Relaxed structures: Re3Hf on amorphous HfO2

The learned potential PET-MAD made the oxide and the electrode by melting and quenching. DFT then relaxed the atoms toward forces of 0.1 eV/Å.

A periodic stack of oxide and electrode (Hf60O84Re55), relaxed in r2SCAN:
199
Lattice="10.5 0 0 0 10.5 0 0 0 26.3557" pbc="T T T"
Hf 6.112 3.98 0.174
Hf 0.461 8.925 0.216
Hf 1.657 1.394 0.292
O 10.136 2.141 0.561
Hf 8.299 1.015 0.746
O 8.079 5.093 0.666
O 0.384 4.639 1.009
O 6.577 0.045 1.288
O 9.316 9.758 1.303
O 5.815 2.508 1.431
O 1.653 7.879 1.426
O 1.421 10.319 1.498
O 2.807 5.496 1.566
O 7.34 7.463 1.691
O 4.185 9.671 1.715
O 5.855 4.953 2.041
O 1.758 2.373 2.117
Hf 10.376 3.171 2.399
O 9.915 6.94 2.543
O 8.605 1.99 2.579
Hf 7.673 5.601 2.695
Hf 1.35 6.219 2.718
Hf 8.747 8.52 2.86
Hf 2.533 9.276 2.871
Hf 5.575 0.068 3.11
O 4.106 1.53 3.231
Hf 5.397 3.302 3.259
O 9.123 4.376 3.47
O 1.281 4.292 3.76
O 7.165 9.556 3.893
Hf 2.458 2.26 4.008
O 2.257 7.548 3.951
O 6.442 1.718 4.092
O 1.79 0.214 4.233
O 7.81 6.949 4.193
O 4.247 9.447 4.204
O 10.368 2.295 4.417
O 3.823 3.748 4.446
O 6.905 4.316 4.36
Hf 8.204 2.558 4.547
O 9.692 9.328 4.456
O 4.846 6.375 5.279
O 10.265 5.968 5.44
Hf 0.286 0.563 5.6
Hf 0.484 4.008 5.702
Hf 4.159 8.125 5.686
Hf 7.998 9.466 5.736
O 8.637 0.895 5.754
Hf 8.245 5.757 5.756
O 1.73 2.242 6.009
Hf 4.218 4.797 6.223
O 8.918 3.804 6.28
O 2.151 5.003 6.326
O 6.075 8.817 6.3
O 8.671 7.647 6.514
O 5.612 3.425 6.589
Hf 0.44 7.442 6.681
O 2.386 8.061 6.723
O 10.429 9.445 6.846
Re 1.232 2.105 8.108
Hf 6.008 8.117 8.229
Re 1.959 4.896 8.335
Re 8.57 6.79 8.412
Hf 5.853 3.227 8.501
Hf 9.213 3.862 8.498
Hf 0.177 10.156 8.744
Hf 3.011 7.997 8.766
Re 3.223 0.729 8.991
Re 4.274 5.551 9.048
Re 0.293 6.41 9.354
Re 7.181 0.822 9.575
Re 3.258 3.145 9.742
Re 6.969 5.567 9.718
Re 9.512 1.49 10.241
Re 5.177 9.915 10.196
Re 0.849 3.586 10.48
Hf 7.971 8.621 10.469
Re 1.089 8.423 10.723
Re 5.198 1.966 10.841
Re 5.098 7.253 10.764
Re 1.76 0.93 10.873
Re 7.265 3.44 11.218
Re 9.41 4.804 11.305
Hf 2.311 5.806 11.408
Re 4.961 4.582 11.612
Re 3.24 8.854 11.764
Re 10.076 10.029 11.87
Re 9.901 7.083 12.102
Hf 7.434 0.73 12.316
Re 7.029 6.282 12.31
Re 2.709 2.805 12.447
Re 4.357 0.585 12.669
Re 5.929 8.862 12.689
Hf 10.186 2.279 12.804
Re 4.373 6.882 13.28
Re 1.784 0.22 13.418
Re 5.47 2.742 13.53
Re 8.318 8.626 13.488
Re 0.513 4.808 13.604
Re 8.009 3.767 13.694
Re 3.221 4.734 14.05
Hf 1.346 7.569 13.958
Re 8.781 6.206 14.236
Re 5.948 5.09 14.375
Re 3.898 9.24 14.398
Re 9.899 10.274 14.528
Hf 6.437 0.052 15.08
Re 6.184 7.506 15.139
Hf 1.053 2.228 15.329
Hf 3.747 1.563 15.388
Re 8.729 1.774 15.455
Re 9.708 4.131 15.851
Re 1.732 9.636 15.86
Re 6.62 2.945 16.035
Re 1.635 5.297 16.008
Re 3.423 7.25 15.972
Re 9.161 8.026 16.062
Hf 4.455 4.559 16.654
Hf 7.597 5.568 16.923
Re 4.411 9.758 16.911
Re 9.872 10.376 17.124
Re 0.93 7.594 17.17
Re 7.163 8.794 17.274
Re 7.582 0.658 17.67
Re 1.949 0.871 17.717
Re 1.956 3.383 17.727
Re 5.173 7.367 17.824
Re 10.336 5.641 17.966
Hf 9.833 2.454 18.085
Hf 4.984 1.739 18.187
Re 2.688 8.713 18.415
O 8.25 5.66 18.952
Hf 2.765 5.883 18.978
O 6.631 1.148 19.503
O 5.466 6.89 19.79
Hf 7.517 7.565 19.764
O 0.59 5.81 19.943
O 9.428 3.249 19.968
O 4.224 1.577 20.152
O 2.834 7.626 20.268
Hf 2.419 0.47 20.441
Hf 0.865 3.822 20.368
O 5.715 3.938 20.39
Hf 0.731 7.832 20.416
O 9.317 8.548 20.416
Hf 7.646 4.253 20.462
O 6.499 8.994 20.844
O 2.915 5.097 21.032
Hf 5.766 0.446 21.163
O 2.081 2.376 21.228
O 3.97 9.877 21.229
Hf 4.045 3.327 21.263
Hf 4.676 7.928 21.392
O 7.66 5.999 21.457
O 1.129 9.596 21.666
Hf 9.472 10.2 21.677
O 10.372 1.353 22.07
O 0.604 6.896 22.331
O 7.701 3.582 22.392
O 0.74 4.238 22.404
O 7.574 0.482 22.451
O 5.147 1.982 22.461
O 5.231 6.333 22.749
O 3.127 7.753 22.914
Hf 2.178 5.692 23.004
O 5.507 8.931 23.147
O 3.227 3.737 23.222
O 9.301 9.074 23.239
Hf 1.04 2.451 23.263
Hf 6.949 5.354 23.325
O 2.63 1.031 23.517
Hf 2.169 9.497 23.756
O 7.685 7.379 23.926
Hf 7.613 2.14 23.959
Hf 9.899 7.064 23.985
Hf 7.31 9.418 23.96
O 9.641 2.674 24.174
O 6.116 3.581 24.342
Hf 4.236 2.297 24.375
O 8.653 5.328 24.521
Hf 4.692 7.439 24.461
O 1.014 8.14 24.692
O 5.814 0.914 24.763
O 0.696 5.447 24.757
O 3.186 6.093 24.817
O 8.232 0.325 25.147
O 3.63 9.1 25.152
O 0.989 0.006 25.303
O 1.503 3.043 25.323
O 5.954 5.948 25.365
O 6.211 8.606 25.642
Hf 9.764 4.022 25.689
O 9.409 7.683 25.921
O 7.821 2.794 25.975
O 4.108 3.748 25.954
O 3.579 1.195 26.073
Hf 2.391 4.833 26.166
Hf 7.566 6.944 26.153
Hf 4.98 10.23 26.296

A periodic stack of oxide and electrode (Hf60O84Re55), relaxed in r2SCAN:
199
Lattice="10.5 0 0 0 10.5 0 0 0 25.8922" pbc="T T T"
O 7.03 0.781 0.086
Hf 3.049 2.061 0.177
O 8.621 3.311 0.244
O 3.859 3.989 0.208
O 6.444 4.771 0.206
O 4.391 8.608 0.557
Hf 6.733 2.745 0.702
Hf 5.379 10.299 0.804
O 9.638 5.639 0.875
O 1.731 8.62 0.863
Hf 5.826 6.758 1.341
O 6.887 8.938 1.334
O 4.887 1.857 1.357
Hf 10.477 3.758 1.4
O 3.51 6.567 1.371
Hf 0.6 6.951 1.447
O 9.61 8.447 1.401
O 2.311 0.552 1.58
Hf 0.303 10.228 1.623
O 2.047 3.007 1.703
O 10.359 1.798 2.027
Hf 3.299 4.667 2.179
O 1.209 5.168 2.204
O 5.478 5.001 2.531
Hf 3.311 8.547 2.469
O 7.515 6.59 2.579
O 4.776 10.248 2.712
O 8.842 10.458 2.721
O 7.065 2.257 2.782
O 5.096 7.699 3.038
Hf 8.099 8.594 2.992
O 9.06 3.983 3.235
O 1.506 7.57 3.193
Hf 1.988 1.67 3.395
Hf 5.12 1.605 3.586
Hf 8.979 1.859 3.564
O 3.657 3.083 3.575
O 0.878 10.367 3.647
Hf 7.086 4.978 3.878
O 3.09 5.49 4.035
O 0.566 2.686 4.297
O 9.497 8.116 4.405
O 3.279 8.6 4.504
O 3.41 0.918 4.593
O 7.043 9.013 4.703
O 5.743 3.628 4.934
O 6.339 6.46 5.059
Hf 2.137 6.97 5.061
Hf 5.133 8.167 5.143
Hf 10.219 4.252 5.248
O 5.852 0.81 5.296
O 9.139 0.792 5.307
O 8.719 5.641 5.262
Hf 0.087 9.67 5.389
Hf 3.887 4.332 5.531
Hf 8.066 7.431 5.955
O 1.297 5.291 6.107
O 3.978 6.578 6.13
O 1.17 8.207 6.346
Hf 7.446 0.193 6.433
O 1.454 0.217 6.489
O 2.942 2.777 6.459
Hf 4.114 1.001 6.615
O 8.972 9.123 6.716
Re 8.9 2.471 6.809
O 4.176 9.412 6.805
Re 6.517 3.32 6.901
O 6.325 8.185 7.015
Re 8.171 5.04 7.383
Hf 5.512 6.234 7.704
Hf 1.032 1.667 7.834
Hf 2.33 9.194 7.971
Re 4.085 3.509 8.212
Hf 1.077 5.23 8.262
Hf 9.437 8.829 8.733
Hf 5.502 9.403 8.672
Re 6.268 1.688 8.85
Re 8.673 1.024 8.973
Re 9.347 3.638 9.194
Re 3.431 1.016 9.374
Re 6.648 4.545 9.549
Re 8.983 6.212 9.474
Re 3.345 5.198 9.941
Re 1.847 3.019 10.065
Re 1.424 7.394 10.118
Re 4.601 7.305 10.159
Re 0.822 10.195 10.175
Re 7.082 7.581 10.514
Re 4.783 2.965 10.639
Re 10.24 1.902 10.825
Re 7.764 10.079 10.834
Re 3.362 9.302 10.923
Re 5.298 0.495 11.239
Hf 0.324 5.121 11.43
Re 9.886 8.109 11.416
Hf 7.686 2.921 11.714
Re 5.411 5.301 11.924
Hf 2.504 1.189 12.087
Re 2.897 3.985 12.341
Re 7.989 5.907 12.295
Re 2.693 6.598 12.254
Re 9.864 0.093 12.575
Re 1.51 9.044 12.921
Hf 5.029 8.002 12.96
Re 7.836 8.423 12.998
Re 5.136 2.601 13.145
Re 0.506 2.793 13.072
Re 6.998 0.385 13.218
Re 10.3 7.133 13.761
Re 4.336 0.123 13.865
Re 9.383 4.617 14.045
Re 1.444 5 14.245
Re 4.332 5.18 14.212
Re 8.873 2.014 14.304
Re 6.752 4.158 14.297
Re 1.055 0.603 14.512
Re 2.379 7.25 14.803
Re 8.916 9.776 14.889
Hf 3.106 2.537 15.054
Hf 7.723 6.743 15.316
Re 6.219 9.157 15.29
Hf 6.573 1.61 15.735
Re 3.259 9.407 15.72
Re 0.528 8.848 15.764
Re 4.735 7.149 15.866
Re 0.543 3.198 15.969
Re 2.72 5.193 16.436
Re 9.68 1.019 16.536
Re 8.526 3.802 16.453
Re 5.668 4.955 16.536
Hf 0 6.135 16.748
Re 4.313 0.7 16.991
Hf 1.657 0.663 17.512
Hf 8.01 9.287 17.47
Re 6.703 3.061 17.992
Hf 5.077 8.676 18.026
Hf 3.175 3.261 18.18
Re 8.439 1.429 18.503
Hf 7.817 5.865 18.59
Re 6.07 0.669 18.712
O 5.876 4.923 18.75
O 9.941 6.332 18.785
O 7.039 7.832 18.99
O 1.93 1.418 19.403
O 1.89 4.025 19.775
O 5.045 9.62 19.965
O 9.63 1.6 20.065
Hf 0.871 5.828 20.174
O 4.145 3.025 20.255
Hf 3.77 0.843 20.37
Hf 6.093 3.76 20.49
O 9.921 4.413 20.568
Hf 0.681 2.666 20.714
O 7.509 5.3 20.673
O 2.961 6.177 20.744
Hf 6.848 8.916 20.817
O 8.872 9.665 20.984
O 2.742 9.73 21.361
O 0.72 7.463 21.515
Hf 8.424 1.091 21.634
Hf 3.165 4.184 21.667
O 2.219 2.046 21.871
O 7.37 2.895 21.853
O 6.697 0.053 21.979
Hf 3.121 7.776 21.964
Hf 8.648 4.459 22.134
O 1.224 4.66 22.099
O 5.196 7.88 22.101
O 5.053 4.551 22.227
O 7.908 7.749 22.224
Hf 9.893 8.687 22.398
O 4.462 0.998 22.454
O 9.873 2.593 22.513
O 0.34 0.006 22.918
Hf 2.68 0.325 23.169
O 2.744 6.409 23.453
O 7.111 5.355 23.573
Hf 6.492 7.378 23.627
O 8.311 0.866 23.722
Hf 6.078 0.794 23.777
O 3.096 3.803 23.754
O 9.694 5.181 23.792
O 2.876 8.906 23.822
Hf 1.288 4.904 24.086
Hf 10.253 1.485 24.273
Hf 5.016 4.488 24.346
O 9.423 8.441 24.289
O 6.468 9.314 24.456
O 6.004 2.729 24.568
O 1.757 1.213 24.732
O 4.927 6.549 24.869
O 4.299 0.602 25.027
O 0.626 3.372 25.311
Hf 8.307 5.299 25.344
Hf 3.05 7.494 25.258
O 1.394 6.326 25.546
O 7.464 7.159 25.562
Hf 8.27 9.322 25.608
O 9.828 0.217 25.817

A periodic stack of oxide and electrode (Hf60O84Re55), relaxed in r2SCAN:
199
Lattice="10.5 0 0 0 10.5 0 0 0 26.1985" pbc="T T T"
O 3.399 4.994 0.134
O 3.072 8.252 0.355
Hf 5.18 5.834 0.548
Hf 1.21 1.555 0.598
O 7.698 9.693 0.592
O 9.569 1.215 0.733
Hf 8.255 4.047 0.711
O 9.676 7.864 0.696
O 7.278 5.762 0.976
O 5.44 1.451 1.113
Hf 4.017 3.101 1.109
Hf 7.688 7.785 1.129
O 0.722 9.849 1.211
Hf 1.242 7.729 1.261
O 2.858 0.695 1.431
O 1.91 3.444 1.42
Hf 4.098 9.708 1.535
O 5.656 7.615 1.745
O 9.764 3.726 2.03
O 7.432 2.772 2.127
O 4.907 4.74 2.226
O 1.385 6.019 2.33
Hf 9.109 1.656 2.728
O 0.748 1.726 2.775
O 2.712 8.692 2.804
O 7.518 0.406 3.041
O 4.056 2.636 3.115
O 8.01 8.206 3.125
Hf 5.937 1.662 3.192
Hf 0.895 3.893 3.248
Hf 1.167 10.237 3.324
O 4.827 10.329 3.26
O 0.462 8.151 3.375
O 7.837 5.885 3.741
O 4.212 6.545 3.855
Hf 6.15 7.051 3.851
O 9.784 10.477 3.948
Hf 2.281 7.004 4.122
Hf 4.405 4.406 4.262
Hf 9.521 7.046 4.308
O 2.373 4.876 4.407
O 10.079 5.031 4.39
O 9.004 2.574 4.543
O 6.213 3.197 4.517
O 2.453 0.384 4.731
Hf 7.815 9.852 4.75
Hf 7.936 4.289 4.988
O 6.024 8.651 4.963
O 6.138 0.72 5.229
Hf 4.251 9.834 5.157
O 5.912 5.51 5.352
O 0.916 3.017 5.452
O 0.849 6.885 5.65
O 3.062 8.269 5.65
O 8.728 8.187 5.669
O 4.069 3.15 5.891
O 8.652 0.235 6.375
Hf 2.454 1.95 6.391
Hf 0.555 4.925 6.375
Hf 9.655 2.015 6.467
Hf 5.769 2.185 6.617
O 4.066 0.631 6.665
O 7.668 2.879 6.725
O 0.797 0.94 7.066
Re 6.211 6.147 7.316
Re 8.376 7.086 7.411
Hf 2.122 7.617 7.475
Re 8.682 4.545 7.604
Re 8.653 9.725 8.126
Re 4.342 0.516 8.668
Re 2.101 5.185 8.659
Re 3.144 2.969 9.03
Hf 6.295 8.432 9.008
Re 6.816 0.722 9.079
Hf 0.959 1.029 9.107
Re 10.194 6.204 9.142
Re 4.304 6.33 9.078
Re 10.443 3.601 9.284
Re 0.073 8.662 9.357
Re 3.266 9.041 9.63
Hf 7.002 5.15 9.713
Re 8.366 2.432 10.081
Re 5.396 2.546 10.183
Re 8.783 10.195 10.647
Hf 2.048 6.872 10.893
Re 3.187 1.097 10.977
Re 5.639 10.292 11.172
Re 5.179 7.597 11.297
Re 9.472 4.988 11.418
Re 0.924 9.856 11.436
Hf 2.168 3.749 11.505
Re 4.759 4.831 11.454
Re 9.614 7.566 11.504
Hf 10.165 2.073 12.13
Re 7.166 3.429 12.1
Re 3.3 9.3 12.203
Re 7.077 6.182 12.346
Re 7.439 8.697 12.559
Re 4.767 2.337 12.72
Re 7.636 1.035 12.819
Re 0.679 5.495 13.139
Re 9.64 9.9 13.339
Re 2.44 1.34 13.417
Re 1.148 8.175 13.375
Hf 3.845 6.834 13.554
Hf 5.39 10.082 13.919
Re 9.293 7.219 14.107
Re 3.381 4.184 14.217
Re 5.804 4.569 14.208
Hf 8.717 4.323 14.347
Re 0.891 3.313 14.461
Re 6.537 2.217 14.835
Re 2.791 9.451 14.844
Re 6.722 6.895 14.887
Re 9.738 1.414 15.047
Re 4.091 1.675 15.469
Re 0.149 9.116 15.631
Hf 7.829 9.623 15.73
Hf 1.422 6.251 15.777
Re 1.552 1.023 15.927
Re 4.807 8.194 15.976
Re 2.53 3.488 16.465
Re 9.048 6.58 16.476
Re 7.157 4.728 16.668
Hf 4.451 5.541 16.701
Re 8.044 2.253 16.796
Re 5.335 10.423 16.901
Hf 10.189 3.928 17.121
Re 2.268 8.976 17.26
Re 6.848 7.326 17.569
Hf 5.245 2.626 17.831
Hf 10.424 0.387 17.962
Re 0.509 7.519 18.032
Re 7.293 0.579 18.304
Re 8.771 8.636 18.257
Hf 4.444 8.172 18.687
O 4.097 6.019 19.069
Hf 2.186 5.318 19.191
O 4.314 2.497 19.634
O 1.061 0.634 19.651
Hf 6.065 5.746 19.831
O 1.047 6.955 19.921
O 1.536 3.542 20.079
Hf 1.74 9.112 20.087
O 8.716 8.866 20.231
O 8.056 1.053 20.273
O 6.753 3.879 20.307
Hf 2.522 1.843 20.508
O 3.775 8.68 20.55
Hf 6.17 1.85 20.72
O 9.875 4.953 20.71
Hf 9.628 7.135 21.048
O 7.662 6.262 21.148
O 2.539 5.428 21.381
O 2.347 10.43 21.59
O 6.296 10.388 21.583
Hf 8.22 4.3 21.718
O 0.417 8.685 21.677
Hf 8.342 10.139 21.7
O 4.327 1.419 21.835
O 5.225 6.294 21.861
Hf 0.894 4.33 22.056
Hf 4.399 9.851 22.06
O 1.96 2.49 22.416
O 7.187 2.586 22.473
O 9.986 0.543 22.629
O 8.302 8.248 22.604
O 9.737 3.347 22.813
O 10.159 6.147 22.861
Hf 3.578 5.837 22.985
Hf 6.76 7.113 23.167
Hf 1.063 9.86 23.204
O 2.84 7.746 23.301
O 4.442 3.873 23.418
O 5.49 8.733 23.357
O 7.339 5.088 23.45
Hf 3.497 2.053 23.735
O 1.903 4.803 23.863
O 3.23 10.33 23.9
Hf 6.299 3.472 24.127
Hf 9.598 1.935 24.236
O 5.458 1.573 24.39
O 10.488 8.696 24.497
O 8.3 0.313 24.609
Hf 9.732 6.789 24.724
O 4.959 6.626 24.752
Hf 3.981 8.477 24.768
O 0.624 0.56 24.937
O 7.782 7.361 25.064
O 7.923 2.75 25.296
O 0.397 2.95 25.428
O 2.951 2.346 25.614
O 1.116 6.653 25.74
Hf 6.578 0.64 25.787
Hf 1.432 4.668 25.837
O 9.651 5.09 25.799
O 5.184 9.695 25.953
Hf 9.621 9.836 26.005
O 5.77 3.972 26.063

A periodic stack of oxide and electrode (Hf60O84Re55), relaxed in r2SCAN:
199
Lattice="10.5 0 0 0 10.5 0 0 0 26.0079" pbc="T T T"
Hf 8.02 4.563 0.123
Hf 3.029 9.356 0.132
Hf 5.423 6.77 0.45
O 6.946 0.494 0.598
O 1.783 0.471 0.718
O 9.494 7.853 0.829
O 6.775 8.415 0.846
O 1.397 5.582 1.027
O 9.537 10.382 0.997
O 1.579 8.202 1.085
O 5.097 2.996 1.176
O 4.271 0.389 1.269
O 10.255 2.382 1.337
O 6.862 5.65 1.465
O 2.438 3.232 1.575
O 7.661 3.182 1.677
O 9.401 5.036 1.709
O 3.987 5.688 1.651
O 4.122 8.267 1.655
Hf 8.362 1.375 1.955
Hf 5.8 9.731 2.003
Hf 0.546 3.968 2.428
Hf 2.512 6.943 2.407
Hf 10.275 8.826 2.478
Hf 4.337 3.919 2.64
Hf 2.521 1.109 2.655
O 6.795 0.671 3.095
Hf 7.872 4.795 3.12
O 0.703 7.214 3.262
O 1.209 10.093 3.273
O 9.309 0.63 3.589
O 2.089 4.953 3.677
O 1.246 2.317 3.816
O 3.744 2.468 3.847
O 9.396 3.56 3.839
O 5.886 4.544 3.754
O 6.095 8.858 3.784
O 8.884 8.61 3.851
O 3.5 10.353 4.09
O 3.247 7.549 4.294
O 7.747 6.125 4.642
Hf 7.689 10.257 4.754
Hf 9.896 1.94 5.043
Hf 4.627 8.917 5.086
Hf 1.834 6.351 5.327
Hf 1.702 9.786 5.268
Hf 2.584 3.239 5.395
O 10.441 5.629 5.445
Hf 9.227 7.282 5.545
O 3.781 4.959 5.646
Hf 5.84 5.522 5.608
O 0.748 8.13 5.677
O 8.205 1.38 5.772
O 5.907 10.233 6.134
O 0.569 0.54 6.151
O 5.617 7.5 6.21
O 8.358 9.047 6.25
O 0.668 2.979 6.314
O 6.56 3.941 6.403
O 3.123 1.726 6.611
O 3.258 9.504 6.666
Hf 0.02 4.661 7.262
Hf 6.933 8.469 7.528
Hf 4.712 0.677 7.572
Re 2.924 5.424 7.644
Hf 1.515 1.66 8.059
Hf 6.719 4.391 8.291
Re 8.723 6.438 8.413
Hf 2.911 8.564 8.566
Re 4.873 6.566 8.758
Re 0.748 6.508 9.007
Re 10.165 9.086 9.164
Re 4.14 3.395 9.382
Re 1.704 4.075 9.558
Re 5.423 9.387 9.675
Re 7.041 6.967 10.131
Re 1.494 0.035 10.2
Re 3.828 1.038 10.238
Re 7.891 9.775 10.212
Re 9.404 1.482 10.278
Hf 8.947 4.347 10.363
Re 3.223 6.102 10.442
Hf 6.494 1.923 10.5
Re 9.334 7.377 10.834
Re 5.825 4.855 11.005
Re 1.312 7.953 11.044
Re 1.026 2.415 11.291
Re 3.478 9.026 11.543
Re 0.707 5.316 11.719
Re 10.064 10.025 11.819
Hf 3.727 3.637 12.026
Re 5.26 7.316 11.98
Re 5.687 10.088 12.232
Re 8.112 0.941 12.683
Re 7.851 8.726 12.656
Re 3.004 1.074 12.803
Re 9.461 3.414 12.902
Re 6.855 3.463 12.938
Hf 7.699 6.011 12.978
Re 10.273 7.594 13.2
Hf 2.738 6.662 13.299
Re 1.603 9.474 13.303
Re 0.382 1.406 13.674
Re 5.407 1.551 13.74
Re 1.724 3.775 13.719
Re 4.646 5.078 14.349
Re 10.397 5.477 14.37
Re 5.775 7.661 14.424
Re 9.604 9.905 14.58
Hf 3.986 9.677 14.841
Re 6.957 10.029 14.803
Re 8.166 1.892 15.001
Re 8.234 4.562 15.301
Re 1.339 7.757 15.421
Hf 3.244 2.326 15.593
Re 5.973 3.417 15.648
Hf 8.446 7.738 15.579
Re 1.412 0.024 15.763
Re 2.062 5.113 15.934
Hf 0.114 2.91 16.027
Re 3.802 7.087 16.188
Re 6.438 6.056 16.442
Re 5.873 1.095 16.488
Re 9.853 5.779 16.867
Re 4.343 4.713 17.099
Re 10.486 8.644 17.207
Hf 5.908 8.867 17.277
Hf 9.028 0.331 17.385
Re 2.798 9.063 17.542
Hf 7.864 3.192 17.787
Re 3.984 0.632 17.938
Re 1.384 1.194 17.921
Re 2.505 3.473 18.271
Re 0.174 4.152 18.407
Hf 1.708 6.526 18.378
O 10.317 7.898 19.101
Hf 6.21 6.392 19.207
O 6.445 8.537 19.274
O 2.388 8.337 19.437
O 8.845 10.268 19.484
O 9.241 3.664 19.711
O 4.622 0.707 19.824
Hf 0.703 9.687 19.801
O 7.123 2.522 19.89
O 8.036 5.987 19.988
O 3.361 3.362 20.159
O 5.68 4.61 20.241
Hf 9.113 1.664 20.386
O 4.553 7.066 20.361
Hf 4.092 9.143 20.447
O 1.6 6.025 20.628
Hf 2.051 1.764 20.729
Hf 5.209 2.521 20.694
Hf 10.087 6.686 20.7
Hf 3.503 5.387 20.765
Hf 7.581 9.351 20.832
Hf 7.689 4.315 21.123
O 2.386 10.255 21.069
O 0.247 0.844 21.156
O 0.486 8.347 21.615
O 8.457 7.848 21.704
O 5.773 9.455 21.669
O 7.972 0.593 21.822
O 3.799 1.735 22.068
O 8.963 2.97 22.188
O 9.594 5.487 22.307
O 1.419 2.992 22.399
O 6.293 3.01 22.376
O 4.028 4.822 22.538
O 6.892 5.524 22.576
O 3.574 8.744 22.552
Hf 1.656 9.243 22.895
Hf 0.072 4.072 23.548
Hf 8.193 6.813 23.52
Hf 7.89 1.796 23.56
Hf 5.263 9.451 23.647
Hf 2.728 1.898 23.715
Hf 5.526 4.543 23.802
O 1.248 0.473 23.928
O 6.207 0.718 24.06
O 7.078 8.513 24.07
O 9.625 8.083 24.373
O 1.404 5.416 24.461
O 8.99 0.401 24.619
O 3.822 0.291 24.686
O 9.403 2.891 24.74
O 4.089 3.005 24.723
O 1.812 8.327 24.68
O 9.365 5.556 24.892
O 1.449 2.916 25.033
O 6.799 3.172 24.974
O 6.799 5.932 25.003
O 4.309 5.52 25.2
O 4.609 8.333 25.206
Hf 0.447 7.012 25.588
Hf 0.146 1.267 25.657
Hf 8.356 9.191 25.661
Hf 5.327 1.616 25.777
Hf 2.669 4.45 25.822
